Relaxed crystal structures

NiPt(CN)6 (Fm-3m), relaxed in r2SCAN:
{"group": "Fm-3m", "cell": {"a": 10.404}, "sites": [["Ni", "4a", 0, 0, 0], ["Pt", "4b", 0.5, 0.5, 0.5], ["C", "24e", 0.3068, 0, 0], ["N", "24e", 0.1963, 0, 0]]}

LuHfCN (P4/mmm), relaxed in r2SCAN:
{"group": "P4/mmm", "cell": {"a": 3.302, "c": 4.704}, "sites": [["Hf", "1a", 0, 0, 0], ["C", "1c", 0.5, 0.5, 0], ["Lu", "1d", 0.5, 0.5, 0.5], ["N", "1b", 0, 0, 0.5]]}

CaHf3C2N2 (R-3m), relaxed in r2SCAN:
{"group": "R-3m", "cell": {"a": 3.277, "c": 32.907}, "sites": [["Ca", "3a", 0, 0, 0], ["Hf", "3b", 0, 0, 0.5], ["Hf", "6c", 0, 0, 0.2489], ["C", "6c", 0, 0, 0.1258], ["N", "6c", 0, 0, 0.3819]]}

AlSiCN (P3m1), relaxed in r2SCAN+U:
{"group": "P3m1", "cell": {"a": 3.091, "c": 5.022}, "sites": [["Al", "1b", "1/3", "2/3", 0], ["C", "1b", "1/3", "2/3", 0.3989], ["Si", "1c", "2/3", "1/3", 0.5106], ["N", "1c", "2/3", "1/3", 0.8707]]}

SrHf3C2N2 (R-3m), relaxed in r2SCAN:
{"group": "R-3m", "cell": {"a": 3.305, "c": 33.894}, "sites": [["Sr", "3a", 0, 0, 0], ["Hf", "3b", 0, 0, 0.5], ["Hf", "6c", 0, 0, 0.2462], ["C", "6c", 0, 0, 0.1272], ["N", "6c", 0, 0, 0.386]]}

CaHf3C2N2 (P63/mmc), relaxed in r2SCAN:
{"group": "P6_3/mmc", "cell": {"a": 3.272, "c": 22.023}, "sites": [["Ca", "2c", "1/3", "2/3", 0.25], ["Hf", "2a", 0, 0, 0], ["Hf", "4f", "1/3", "2/3", 0.623], ["C", "4f", "1/3", "2/3", 0.0611], ["N", "4e", 0, 0, 0.1765]]}

CaHf3C2N2 (R-3m), relaxed in r2SCAN:
{"group": "R-3m", "cell": {"a": 3.279, "c": 65.72}, "sites": [["Hf", "3a", 0, 0, 0], ["Hf", "3b", 0, 0, 0.5], ["Hf", "6c", 0, 0, 0.2486], ["Hf", "6c", 0, 0, 0.1258], ["Ca", "6c", 0, 0, 0.3758], ["N", "6c", 0, 0, 0.3152], ["N", "6c", 0, 0, 0.0668], ["C", "6c", 0, 0, 0.4387], ["C", "6c", 0, 0, 0.1871]]}
